Relaxed structures from a DFT study of F in place of O at the 180° domain wall on (010) in polar orthorhombic (Pca21) HfO2

They can include metastable forms and reference structures, such as a clean host or a free molecule. Learned potentials proposed many of the starting structures, and made any amorphous part.

The defect with the wall at one place (FHf72O143, charge +1), relaxed in r2SCAN+rVV10:
216
Lattice="5.0433 5.2312 0 -5.0433 5.2312 0 -0.0006 0.0002 45.3435" pbc="T T T"
O -1.238 1.552 -0.001
O -3.759 6.306 -0.004
O 1.284 6.306 -0.004
O -1.238 6.784 -0.001
Hf 0.092 2.529 1.225
Hf -2.432 5.325 1.224
Hf 2.612 5.325 1.224
Hf 0.092 7.76 1.225
O 1.811 1.889 2.234
O -0.71 5.961 2.233
O 4.334 5.961 2.233
O 1.811 7.12 2.234
O -0.797 3.383 2.819
O -3.318 4.466 2.818
O 1.725 4.466 2.818
O -0.797 8.615 2.819
Hf -2.516 2.768 3.887
Hf 2.527 2.768 3.887
Hf 0.005 5.082 3.886
Hf 0.005 10.313 3.886
O -1.238 1.416 4.866
O -3.76 6.433 4.866
O 1.283 6.433 4.866
O -1.238 6.647 4.866
O 1.28 3.827 5.239
O -1.242 4.022 5.239
O 3.801 4.022 5.239
O 1.28 9.059 5.239
Hf 0.02 2.454 6.228
Hf -2.501 5.395 6.228
Hf 2.542 5.395 6.228
Hf 0.02 7.685 6.228
O 1.835 1.919 7.216
O -0.687 5.929 7.216
O 4.356 5.929 7.216
O 1.835 7.15 7.216
O -0.685 3.313 7.918
O -3.207 4.534 7.918
O 1.837 4.534 7.918
O -0.685 8.544 7.918
Hf -2.499 2.778 8.903
Hf 2.545 2.778 8.903
Hf 0.023 5.069 8.903
Hf 0.023 10.3 8.903
O -1.238 1.406 9.895
O -3.76 6.441 9.895
O 1.283 6.441 9.896
O -1.238 6.637 9.895
O 1.288 3.816 10.267
O -1.234 4.031 10.267
O 3.81 4.031 10.267
O 1.288 9.047 10.267
Hf 0.01 2.464 11.245
Hf -2.512 5.382 11.246
Hf 2.532 5.382 11.246
Hf 0.01 7.695 11.245
O 1.725 1.845 12.319
O -0.796 6.001 12.319
O 4.247 6.001 12.319
O 1.725 7.076 12.319
O -0.703 3.346 12.898
O -3.224 4.5 12.899
O 1.819 4.5 12.899
O -0.703 8.578 12.898
Hf -2.418 2.703 13.906
Hf -4.942 5.139 13.907
Hf 0.101 5.139 13.907
Hf -2.418 7.934 13.906
O -1.262 1.46 15.148
O 1.297 3.679 15.135
O -1.223 4.158 15.138
O 3.82 4.157 15.137
O -1.262 6.691 15.148
O 1.298 8.91 15.135
O -3.785 6.377 15.154
O 1.258 6.377 15.154
Hf -0.05 2.699 16.333
Hf -2.573 5.134 16.334
Hf 2.47 5.134 16.334
Hf -0.05 7.93 16.333
O -1.779 3.33 17.371
O -4.3 4.498 17.372
O 0.743 4.499 17.372
O -1.779 8.561 17.37
O 0.791 1.859 17.977
O -1.73 5.97 17.978
O 3.313 5.97 17.977
O 0.79 7.09 17.978
Hf 0.013 0.142 19
Hf 0.013 5.374 19.001
Hf -2.508 7.686 18.999
Hf 2.535 7.685 19
O 1.27 3.812 20.009
O -1.251 4.014 20.01
O 3.792 4.015 20.008
O 1.27 9.043 20.01
O -1.272 1.395 20.388
O -3.794 6.433 20.387
O 1.25 6.431 20.388
O -1.273 6.625 20.389
Hf 0.002 2.767 21.34
Hf -2.524 5.058 21.34
Hf 2.523 5.057 21.342
Hf -0.002 7.999 21.343
O -1.815 3.306 22.357
O -4.345 4.525 22.354
O 0.705 4.52 22.358
O -1.825 8.529 22.352
O 0.685 1.917 23.072
O -1.84 5.905 23.073
O 3.211 5.907 23.07
O 0.688 7.146 23.067
Hf -0.004 0.159 24.024
Hf -0.016 5.384 24.014
Hf -2.535 7.669 24.022
Hf 2.52 7.667 24.015
O 1.256 3.824 25.037
O -1.252 3.991 25.036
O 3.782 3.993 25.012
O 1.271 9.059 25.009
O -1.284 1.385 25.428
O -3.806 6.445 25.436
O 1.235 6.436 25.414
O -1.285 6.617 25.421
Hf 2.504 5.059 26.33
Hf 0.007 7.992 26.336
Hf -0.015 2.769 26.384
Hf -2.526 5.055 26.356
O 0.674 9.758 27.339
O -1.835 3.308 27.395
O 0.707 4.504 27.408
O -1.797 8.561 27.372
O 0.675 1.893 28.137
O -1.862 5.927 28.082
O 3.166 5.914 28.071
O 0.654 7.155 28.084
Hf 4.932 5.344 28.969
Hf -2.527 7.722 28.995
Hf -0.049 5.395 29.057
Hf 2.476 7.688 29.073
O 3.722 4.018 30.034
O 1.211 9.092 30.032
O 1.215 3.763 30.083
O -1.312 4.03 30.063
O -1.264 1.405 30.425
O 1.208 6.439 30.43
O -1.371 6.645 30.439
F -3.849 6.417 30.466
Hf 2.478 5.067 31.425
Hf -0.058 8.014 31.417
Hf -0.089 2.838 31.468
Hf -2.533 5.017 31.479
O -1.868 3.328 32.417
O 3.191 3.33 32.405
O -4.378 4.556 32.373
O 0.639 4.568 32.401
O 0.7 1.913 33.062
O -1.842 5.939 33.113
O 3.194 5.954 33.094
O 0.669 7.169 33.103
Hf -0.031 0.174 34.108
Hf -0.026 5.419 34.134
Hf -2.544 7.695 34.119
Hf 2.48 7.676 34.15
O 1.22 3.846 35.052
O -1.304 4.02 35.054
O 3.742 4.026 35.059
O 1.215 9.081 35.056
O -3.807 6.466 35.442
O -1.279 1.398 35.457
O 1.244 6.471 35.467
O -1.281 6.638 35.463
Hf -0.028 2.796 36.454
Hf -2.552 5.077 36.454
Hf 2.497 5.068 36.462
Hf -0.031 8.033 36.463
O -1.857 3.314 37.406
O 3.188 3.315 37.413
O -4.377 4.557 37.411
O 0.667 4.554 37.408
O 0.683 1.93 38.121
O -1.842 5.937 38.124
O 3.203 5.939 38.125
O 0.679 7.163 38.127
Hf -0.019 0.175 39.137
Hf -0.019 5.405 39.135
Hf -2.541 7.692 39.138
Hf 2.502 7.695 39.134
O 1.232 3.837 40.09
O -1.289 4.029 40.09
O 3.755 4.029 40.091
O 1.233 9.069 40.091
O -1.27 1.42 40.469
O -3.792 6.448 40.47
O 1.252 6.447 40.469
O -1.27 6.649 40.47
Hf -0.003 2.777 41.477
Hf -2.524 5.088 41.477
Hf 2.518 5.089 41.476
Hf -0.003 8.008 41.477
O -1.745 3.374 42.501
O -4.266 4.492 42.501
O 0.777 4.492 42.501
O -1.745 8.605 42.501
O 0.728 1.902 43.107
O -1.793 5.963 43.106
O 3.25 5.964 43.106
O 0.728 7.133 43.107
Hf -0.066 0.098 44.142
Hf -0.066 5.329 44.142
Hf -2.586 7.764 44.143
Hf 2.457 7.764 44.143
O 1.25 3.773 45.331
O -1.273 4.085 45.326
O 3.771 4.085 45.326
O 1.25 9.004 45.331

The defect with the wall at one place (FHf72O143, charge +1), relaxed in r2SCAN+rVV10:
216
Lattice="5.0433 5.2312 0 -5.0433 5.2312 0 -0.0006 0.0002 45.3435" pbc="T T T"
O -1.33 1.554 -0.001
O 1.225 3.775 0.011
O -1.296 4.087 0.017
O 3.747 4.087 0.017
O -3.852 6.308 0.002
O 1.191 6.308 0.002
O -1.329 6.786 -0.001
O 1.225 9.006 0.011
Hf 0.017 2.534 1.199
Hf -2.502 5.332 1.2
Hf 2.541 5.332 1.2
Hf 0.017 7.766 1.199
O 1.748 1.905 2.235
O -0.775 5.966 2.236
O 4.268 5.966 2.236
O 1.748 7.136 2.235
O -0.822 3.375 2.842
O -3.344 4.495 2.841
O 1.699 4.495 2.842
O -0.822 8.607 2.841
Hf -2.565 2.779 3.866
Hf 2.479 2.78 3.865
Hf -0.043 5.092 3.867
Hf -0.043 10.322 3.866
O -1.298 1.421 4.873
O 1.224 6.45 4.874
O -3.819 6.45 4.873
O -1.298 6.654 4.874
O 1.243 3.839 5.252
O -1.279 4.032 5.252
O 3.764 4.032 5.253
O 1.243 9.071 5.251
Hf -0.026 2.463 6.205
Hf -2.549 5.408 6.206
Hf 2.495 5.407 6.208
Hf -0.027 7.698 6.208
O 1.792 1.931 7.222
O -0.728 5.941 7.218
O 4.317 5.94 7.22
O 1.796 7.165 7.217
O -0.713 3.318 7.93
O -3.234 4.559 7.932
O 1.809 4.556 7.935
O -0.71 8.548 7.937
Hf -2.536 2.803 8.88
Hf 2.504 2.797 8.889
Hf -0.021 5.07 8.882
Hf -0.015 10.31 8.889
O -1.286 1.409 9.88
O -3.803 6.467 9.902
O 1.233 6.472 9.876
O -1.288 6.631 9.886
O 1.257 3.847 10.291
O -1.266 4.028 10.284
O 3.78 4.022 10.289
O 1.261 9.082 10.287
Hf -0.023 2.466 11.224
Hf -2.536 5.406 11.236
Hf 2.502 5.42 11.21
Hf -0.003 7.678 11.194
O 4.318 5.941 12.232
O 1.806 7.17 12.242
O 1.775 1.913 12.284
O -0.719 5.955 12.251
O -0.715 3.332 12.939
O 1.837 4.568 12.943
O -0.699 8.56 12.927
O -3.232 4.556 12.972
Hf -2.509 2.784 13.928
Hf 2.566 2.837 13.876
Hf -0.001 5.067 13.919
Hf -0.034 10.249 13.865
O -1.195 1.415 14.906
F -3.761 6.415 14.879
O 1.27 6.438 14.915
O -1.302 6.637 14.921
O 1.261 3.761 15.261
O -1.246 4.02 15.31
O 3.788 4.031 15.281
O 1.265 9.09 15.313
Hf -0.04 2.491 16.349
Hf 2.526 5.394 16.288
Hf 0 7.687 16.271
Hf -2.457 5.342 16.376
O 1.8 1.891 17.209
O -0.691 5.913 17.274
O 4.337 5.927 17.263
O 1.821 7.153 17.261
O 1.768 4.502 17.935
O -0.734 8.539 17.949
O -0.772 3.329 17.972
O -3.243 4.525 18.006
Hf -2.576 2.759 19.009
Hf 2.49 2.767 18.96
Hf -0.029 5.057 19.014
Hf -0.043 10.285 18.988
O -1.283 1.384 19.923
O -3.805 6.443 19.909
O 1.24 6.434 19.931
O -1.284 6.615 19.917
O 1.219 3.821 20.307
O -1.307 3.991 20.332
O 3.727 3.99 20.309
O 1.204 9.057 20.335
Hf -0.034 2.436 21.323
Hf -2.565 5.388 21.32
Hf 2.491 5.382 21.33
Hf -0.045 7.665 21.329
O 1.789 1.915 22.273
O -0.737 5.905 22.275
O 4.314 5.903 22.272
O 1.786 7.143 22.277
O -0.745 3.295 22.992
O -3.268 4.522 22.99
O 1.769 4.518 22.986
O -0.755 8.534 22.987
Hf -2.568 2.766 24.001
Hf 2.472 2.765 24.004
Hf -0.05 5.055 24.002
Hf -0.046 10.287 24.005
O -1.298 1.391 24.956
O -3.819 6.43 24.957
O 1.223 6.429 24.956
O -1.298 6.623 24.956
O 1.203 3.81 25.335
O -1.319 4.013 25.336
O 3.724 4.012 25.334
O 1.203 9.04 25.334
Hf -0.063 2.452 26.345
Hf -2.583 5.371 26.344
Hf 2.459 5.371 26.343
Hf -0.062 7.683 26.344
O 1.681 1.856 27.367
O -0.841 5.968 27.367
O 4.202 5.968 27.367
O 1.681 7.087 27.367
O -0.792 3.328 27.973
O -3.315 4.495 27.971
O 1.728 4.496 27.971
O -0.792 8.559 27.972
Hf -2.521 2.696 29.011
Hf 2.522 2.696 29.01
Hf 0.003 5.132 29.01
Hf 0.003 10.363 29.009
O -1.309 1.457 30.195
O 1.176 3.677 30.208
O -1.347 4.155 30.206
O 3.696 4.155 30.205
O -3.83 6.375 30.19
O 1.214 6.375 30.19
O -1.309 6.688 30.195
O 1.176 8.908 30.208
Hf -0.152 2.701 31.437
Hf -2.671 5.136 31.436
Hf 2.372 5.136 31.436
Hf -0.152 7.932 31.437
O -1.869 3.343 32.444
O 3.174 3.343 32.444
O 0.652 4.499 32.443
O 0.651 9.73 32.443
O 0.745 1.844 33.025
O -1.777 5.997 33.025
O 3.266 5.997 33.025
O 0.745 7.076 33.025
Hf -0.059 0.149 34.096
Hf -0.059 5.38 34.096
Hf -2.581 7.693 34.098
Hf 2.462 7.693 34.098
O 1.185 3.815 35.074
O -1.337 4.029 35.074
O 3.706 4.029 35.074
O 1.185 9.046 35.074
O -1.331 1.404 35.447
O -3.853 6.44 35.447
O 1.19 6.44 35.447
O -1.331 6.635 35.447
Hf -0.072 2.778 36.439
Hf -2.593 5.067 36.439
Hf 2.45 5.068 36.439
Hf -0.072 8.009 36.439
O -1.885 3.312 37.423
O 3.158 3.312 37.423
O 0.636 4.534 37.423
O 0.636 9.765 37.423
O 0.638 1.919 38.126
O -1.884 5.928 38.127
O 3.159 5.928 38.127
O 0.638 7.15 38.126
Hf -0.069 0.164 39.113
Hf -0.069 5.395 39.113
Hf -2.591 7.685 39.114
Hf 2.453 7.685 39.114
O 1.193 3.828 40.102
O -1.329 4.022 40.103
O 3.715 4.023 40.103
O 1.193 9.059 40.103
O -1.331 1.417 40.475
O -3.853 6.433 40.475
O 1.19 6.433 40.475
O -1.331 6.648 40.475
Hf -0.053 2.769 41.455
Hf -2.574 5.083 41.457
Hf 2.469 5.083 41.457
Hf -0.053 8.001 41.455
O -1.767 3.387 42.525
O -4.29 4.465 42.526
O 0.754 4.465 42.526
O -1.767 8.619 42.525
O 0.665 1.888 43.106
O -1.858 5.964 43.107
O 3.186 5.964 43.107
O 0.665 7.119 43.106
Hf 2.382 2.531 44.116
Hf -0.137 5.327 44.117
Hf 4.907 5.327 44.117
Hf 2.382 7.762 44.116

The defect with the wall at one place (FHf72O143, charge +1), relaxed in r2SCAN+rVV10:
216
Lattice="5.0433 5.2312 0 -5.0433 5.2312 0 -0.0006 0.0002 45.3435" pbc="T T T"
O 1.268 3.765 0.004
O -1.254 4.076 -0.003
O 3.789 4.076 -0.003
O 1.268 8.996 0.004
Hf 0.069 2.52 1.196
Hf -2.456 5.315 1.195
Hf 2.587 5.315 1.195
Hf 0.069 7.751 1.196
O 1.792 1.882 2.229
O -0.728 5.948 2.228
O 4.315 5.948 2.228
O 1.792 7.113 2.229
O -0.786 3.36 2.828
O -3.306 4.47 2.828
O 1.737 4.47 2.828
O -0.785 8.591 2.828
Hf -2.522 2.758 3.861
Hf 2.521 2.758 3.861
Hf -0.001 5.071 3.86
Hf -0.001 10.302 3.86
O -1.255 1.402 4.866
O -3.776 6.426 4.866
O 1.267 6.426 4.865
O -1.255 6.633 4.865
O 1.283 3.815 5.24
O -1.239 4.012 5.24
O 3.804 4.012 5.24
O 1.283 9.046 5.24
Hf 0.013 2.444 6.203
Hf -2.509 5.382 6.203
Hf 2.534 5.383 6.203
Hf 0.013 7.675 6.202
O 1.823 1.902 7.217
O -0.698 5.922 7.217
O 4.344 5.923 7.218
O 1.822 7.133 7.217
O -0.679 3.297 7.919
O -3.201 4.526 7.918
O 1.841 4.526 7.918
O -0.681 8.529 7.917
Hf -2.495 2.766 8.879
Hf 2.549 2.769 8.878
Hf 0.027 5.056 8.878
Hf 0.026 10.286 8.877
O -1.246 1.392 9.902
O -3.768 6.429 9.898
O 1.277 6.427 9.899
O -1.246 6.626 9.896
O 1.301 3.798 10.27
O -1.22 4.023 10.267
O 3.822 4.026 10.267
O 1.3 9.029 10.265
Hf 0.013 2.449 11.22
Hf -2.509 5.37 11.22
Hf 2.532 5.369 11.227
Hf 0.011 7.684 11.223
O 1.701 1.812 12.335
O -0.817 6.005 12.328
O 4.218 6.013 12.346
O 1.703 7.046 12.331
O -0.687 3.345 12.888
O -3.208 4.478 12.886
O 1.827 4.48 12.899
O -0.696 8.572 12.887
Hf -2.387 2.689 13.87
Hf -4.914 5.122 13.879
Hf 0.113 5.119 13.872
Hf -2.407 7.927 13.883
O -1.183 4.15 15.147
O 3.846 4.157 15.128
O 1.34 8.884 15.121
O -1.297 1.471 15.182
O 1.324 3.655 15.156
O -3.816 6.353 15.176
O 1.22 6.351 15.16
O -1.295 6.694 15.161
Hf -2.548 5.133 16.312
Hf 2.472 5.14 16.291
Hf -0.016 7.907 16.297
Hf -0.048 2.689 16.352
O -4.275 4.482 17.343
O -1.745 3.361 17.414
O 0.804 4.455 17.429
O -1.69 8.624 17.4
O -1.725 6.011 17.946
O 3.292 5.996 17.94
O 0.788 1.823 18.023
O 0.79 7.079 17.958
Hf 4.953 5.305 18.903
Hf -2.509 7.752 18.941
Hf -0.025 5.369 18.998
Hf 2.504 7.71 19.02
O -1.307 4.064 20.042
O 3.723 4.052 20.017
O 1.215 9.054 20.007
O 1.218 3.729 20.064
O -1.263 1.427 20.363
F -3.857 6.382 20.398
O 1.206 6.416 20.368
O -1.379 6.668 20.377
Hf -0.094 2.828 21.432
Hf -2.534 5.028 21.444
Hf 2.475 5.074 21.392
Hf -0.059 8.006 21.379
O -4.369 4.549 22.342
O -1.861 3.337 22.388
O 3.204 3.338 22.379
O 0.651 4.561 22.374
O 0.722 1.904 23.014
O 3.214 5.965 23.049
O -1.822 5.948 23.069
O 0.688 7.162 23.058
Hf -0.024 0.173 24.068
Hf -0.018 5.418 24.096
Hf -2.537 7.698 24.081
Hf 2.486 7.679 24.111
O 1.226 3.846 25.018
O -1.298 4.022 25.02
O 3.749 4.029 25.025
O 1.221 9.081 25.021
O -1.275 1.398 25.422
O -3.804 6.467 25.406
O 1.247 6.473 25.432
O -1.277 6.638 25.428
Hf -0.026 2.798 26.416
Hf -2.55 5.077 26.415
Hf 2.499 5.068 26.423
Hf -0.029 8.036 26.424
O -1.863 3.31 27.365
O 3.183 3.311 27.373
O -4.382 4.563 27.37
O 0.662 4.56 27.367
O 0.68 1.935 28.091
O -1.844 5.934 28.094
O 3.201 5.936 28.095
O 0.676 7.168 28.097
Hf -0.012 0.182 29.101
Hf -0.012 5.412 29.098
Hf -2.534 7.686 29.102
Hf 2.509 7.69 29.098
O 1.24 3.852 30.035
O -1.281 4.015 30.035
O 3.763 4.016 30.036
O 1.241 9.085 30.036
O -1.267 1.398 30.445
O -3.789 6.471 30.446
O 1.255 6.471 30.445
O -1.267 6.627 30.446
Hf -0.013 2.798 31.426
Hf -2.534 5.069 31.426
Hf 2.508 5.07 31.425
Hf -0.013 8.028 31.426
O -1.849 3.308 32.385
O -4.371 4.557 32.385
O 0.672 4.558 32.385
O -1.85 8.539 32.385
O 0.681 1.936 33.114
O -1.841 5.929 33.114
O 3.203 5.929 33.113
O 0.681 7.167 33.114
Hf -0.007 0.179 34.106
Hf -0.007 5.41 34.106
Hf -2.529 7.685 34.106
Hf 2.515 7.685 34.106
O 1.249 3.85 35.054
O -1.272 4.013 35.055
O 3.771 4.013 35.055
O 1.249 9.081 35.055
O -1.265 1.396 35.462
O -3.787 6.466 35.462
O 1.257 6.466 35.462
O -1.265 6.628 35.462
Hf -0.006 2.792 36.434
Hf -2.528 5.068 36.433
Hf 2.515 5.068 36.433
Hf -0.007 8.024 36.434
O -1.835 3.313 37.409
O -4.356 4.547 37.409
O 0.688 4.547 37.409
O -1.834 8.544 37.409
O 0.684 1.931 38.127
O -1.838 5.928 38.126
O 3.206 5.928 38.126
O 0.684 7.162 38.126
Hf -0.014 0.17 39.111
Hf -0.014 5.401 39.111
Hf -2.536 7.687 39.111
Hf 2.508 7.687 39.111
O 1.246 3.833 40.092
O -1.275 4.023 40.092
O 3.768 4.023 40.092
O 1.246 9.064 40.092
O -1.275 1.417 40.47
O -3.797 6.44 40.47
O 1.247 6.439 40.47
O -1.275 6.648 40.47
Hf 0 2.772 41.452
Hf -2.522 5.082 41.451
Hf 2.521 5.082 41.451
Hf 0 8.003 41.452
O -1.726 3.381 42.511
O -4.247 4.472 42.511
O 0.796 4.472 42.511
O -1.726 8.612 42.511
O 0.712 1.893 43.103
O -1.808 5.961 43.101
O 3.235 5.961 43.101
O 0.712 7.124 43.103
Hf -0.088 0.091 44.113
Hf -0.088 5.323 44.113
Hf -2.606 7.757 44.115
Hf 2.437 7.757 44.115
O -1.278 1.544 45.339
O -3.797 6.298 45.335
O 1.246 6.298 45.335
O -1.278 6.775 45.339

The defect with the wall at one place (FHf72O143, charge +1), relaxed in r2SCAN+rVV10:
216
Lattice="5.0433 5.2312 0 -5.0433 5.2312 0 -0.0006 0.0002 45.3435" pbc="T T T"
O 1.26 3.77 -0.002
O -1.261 4.08 -0.002
O 3.782 4.08 -0.002
O 1.261 9.001 -0.002
Hf 0.065 2.527 1.202
Hf -2.457 5.322 1.202
Hf 2.587 5.322 1.202
Hf 0.065 7.758 1.202
O 1.79 1.892 2.228
O -0.732 5.957 2.228
O 4.312 5.957 2.228
O 1.79 7.123 2.228
O -0.796 3.369 2.828
O -3.318 4.479 2.828
O 1.725 4.479 2.828
O -0.796 8.601 2.828
Hf -2.534 2.769 3.867
Hf 2.509 2.769 3.867
Hf -0.013 5.079 3.867
Hf -0.013 10.31 3.867
O -1.267 1.41 4.865
O -3.788 6.438 4.865
O 1.255 6.438 4.864
O -1.267 6.641 4.865
O 1.267 3.828 5.243
O -1.255 4.02 5.243
O 3.788 4.02 5.242
O 1.267 9.059 5.242
Hf -0.002 2.453 6.208
Hf -2.524 5.395 6.208
Hf 2.52 5.395 6.208
Hf -0.002 7.683 6.208
O 1.818 1.921 7.21
O -0.704 5.926 7.21
O 4.34 5.926 7.209
O 1.818 7.152 7.21
O -0.699 3.304 7.926
O -3.22 4.543 7.925
O 1.823 4.543 7.925
O -0.699 8.535 7.925
Hf -2.527 2.785 8.886
Hf 2.517 2.785 8.886
Hf -0.005 5.062 8.887
Hf -0.006 10.292 8.886
O -1.275 1.388 9.876
O -3.797 6.457 9.876
O 1.246 6.456 9.877
O -1.275 6.621 9.877
O 1.265 3.836 10.28
O -1.258 4.009 10.28
O 3.786 4.009 10.28
O 1.264 9.069 10.279
Hf -0.009 2.446 11.214
Hf -2.532 5.399 11.215
Hf 2.513 5.397 11.219
Hf -0.009 7.681 11.218
O 1.804 1.913 12.239
O -0.716 5.933 12.234
O 4.33 5.93 12.234
O 1.809 7.147 12.232
O -0.69 3.303 12.941
O -3.211 4.546 12.944
O 1.831 4.541 12.947
O -0.687 8.533 12.949
Hf -2.51 2.786 13.889
Hf 2.532 2.779 13.899
Hf 0.004 5.059 13.889
Hf 0.011 10.301 13.899
O -1.27 1.408 14.912
O -3.785 6.437 14.941
O 1.249 6.442 14.907
O -1.267 6.63 14.925
O 1.279 3.804 15.293
O -1.241 4.043 15.288
O 3.803 4.035 15.287
O 1.285 9.041 15.287
Hf 2.5 5.384 16.23
Hf 0.007 7.681 16.215
Hf -0.02 2.466 16.251
Hf -2.529 5.376 16.265
O 4.192 6.009 17.326
O 1.691 7.067 17.339
O 1.643 1.808 17.406
O -0.849 6.048 17.386
O -0.749 3.368 17.897
O -3.252 4.487 17.925
O 1.8 4.492 17.91
O -0.71 8.619 17.877
Hf 0.038 10.309 18.843
Hf -2.439 2.687 18.931
Hf 0.082 5.103 18.918
Hf -2.382 7.97 18.87
O -1.181 1.484 20.127
O 3.778 4.17 20.139
O 1.259 3.553 20.157
O -1.26 4.171 20.173
F -3.786 6.264 20.156
O 1.257 6.326 20.157
O -1.351 6.716 20.195
O 1.259 8.882 20.158
Hf -0.143 2.743 21.445
Hf 2.44 5.108 21.395
Hf -0.088 7.921 21.385
Hf -2.56 5.081 21.47
O -1.814 3.392 22.437
O -4.318 4.494 22.387
O 0.718 4.498 22.402
O -1.777 8.604 22.417
O 0.873 1.815 22.911
O 3.366 6.052 22.93
O -1.675 6.013 22.99
O 0.826 7.074 22.977
Hf 0.006 0.149 24.049
Hf 0.02 5.388 24.083
Hf -2.504 7.702 24.064
Hf 2.512 7.686 24.1
O 1.24 3.81 25.022
O -1.283 4.039 25.027
O 3.761 4.046 25.027
O 1.235 9.047 25.026
O -1.257 1.403 25.39
O -3.783 6.443 25.373
O 1.27 6.447 25.408
O -1.254 6.643 25.403
Hf -0.012 2.784 26.415
Hf -2.535 5.075 26.415
Hf 2.515 5.063 26.425
Hf -0.014 8.022 26.424
O -1.838 3.306 27.365
O 0.687 4.546 27.367
O -4.357 4.552 27.37
O -1.834 8.538 27.373
O 0.714 1.919 28.076
O -1.812 5.934 28.081
O 3.234 5.937 28.081
O 0.709 7.152 28.083
Hf 0.009 0.173 29.099
Hf 0.007 5.402 29.096
Hf -2.514 7.681 29.1
Hf 2.529 7.685 29.097
O 1.256 3.842 30.033
O -1.266 4.012 30.032
O 3.778 4.012 30.033
O 1.256 9.075 30.034
O -1.248 1.393 30.438
O -3.77 6.464 30.439
O 1.273 6.463 30.438
O -1.248 6.622 30.44
Hf 0.002 2.792 31.427
Hf -2.519 5.064 31.427
Hf 2.524 5.064 31.426
Hf 0.003 8.022 31.427
O -1.834 3.303 32.383
O -4.355 4.553 32.383
O 0.688 4.553 32.382
O -1.834 8.534 32.382
O 0.698 1.929 33.109
O -1.824 5.926 33.11
O 3.219 5.926 33.109
O 0.698 7.16 33.109
Hf 0.006 0.173 34.107
Hf 0.006 5.405 34.107
Hf -2.515 7.681 34.107
Hf 2.528 7.681 34.107
O 1.259 3.845 35.052
O -1.262 4.01 35.052
O 3.781 4.01 35.052
O 1.259 9.076 35.052
O -1.252 1.392 35.459
O -3.774 6.462 35.459
O 1.269 6.463 35.459
O -1.252 6.624 35.459
Hf 0.003 2.789 36.435
Hf -2.519 5.065 36.435
Hf 2.525 5.065 36.435
Hf 0.003 8.021 36.435
O -1.826 3.309 37.407
O -4.347 4.545 37.407
O 0.696 4.545 37.407
O -1.826 8.54 37.407
O 0.692 1.927 38.124
O -1.829 5.927 38.124
O 3.214 5.927 38.124
O 0.692 7.158 38.124
Hf -0.007 0.167 39.114
Hf -0.007 5.398 39.114
Hf -2.529 7.686 39.114
Hf 2.514 7.686 39.114
O 1.25 3.831 40.091
O -1.272 4.022 40.091
O 3.772 4.022 40.091
O 1.25 9.062 40.091
O -1.268 1.414 40.468
O -3.79 6.439 40.468
O 1.253 6.439 40.468
O -1.268 6.645 40.468
Hf 0.004 2.771 41.455
Hf -2.518 5.081 41.455
Hf 2.525 5.081 41.455
Hf 0.004 8.002 41.455
O -1.726 3.378 42.509
O -4.248 4.474 42.509
O 0.795 4.474 42.509
O -1.726 8.609 42.509
O 0.715 1.891 43.102
O -1.806 5.96 43.102
O 3.237 5.96 43.102
O 0.715 7.123 43.102
Hf -0.084 0.092 44.118
Hf -0.084 5.323 44.119
Hf -2.605 7.759 44.118
Hf 2.438 7.759 44.118
O -1.274 1.547 45.337
O -3.796 6.303 45.337
O 1.247 6.303 45.337
O -1.274 6.778 45.337
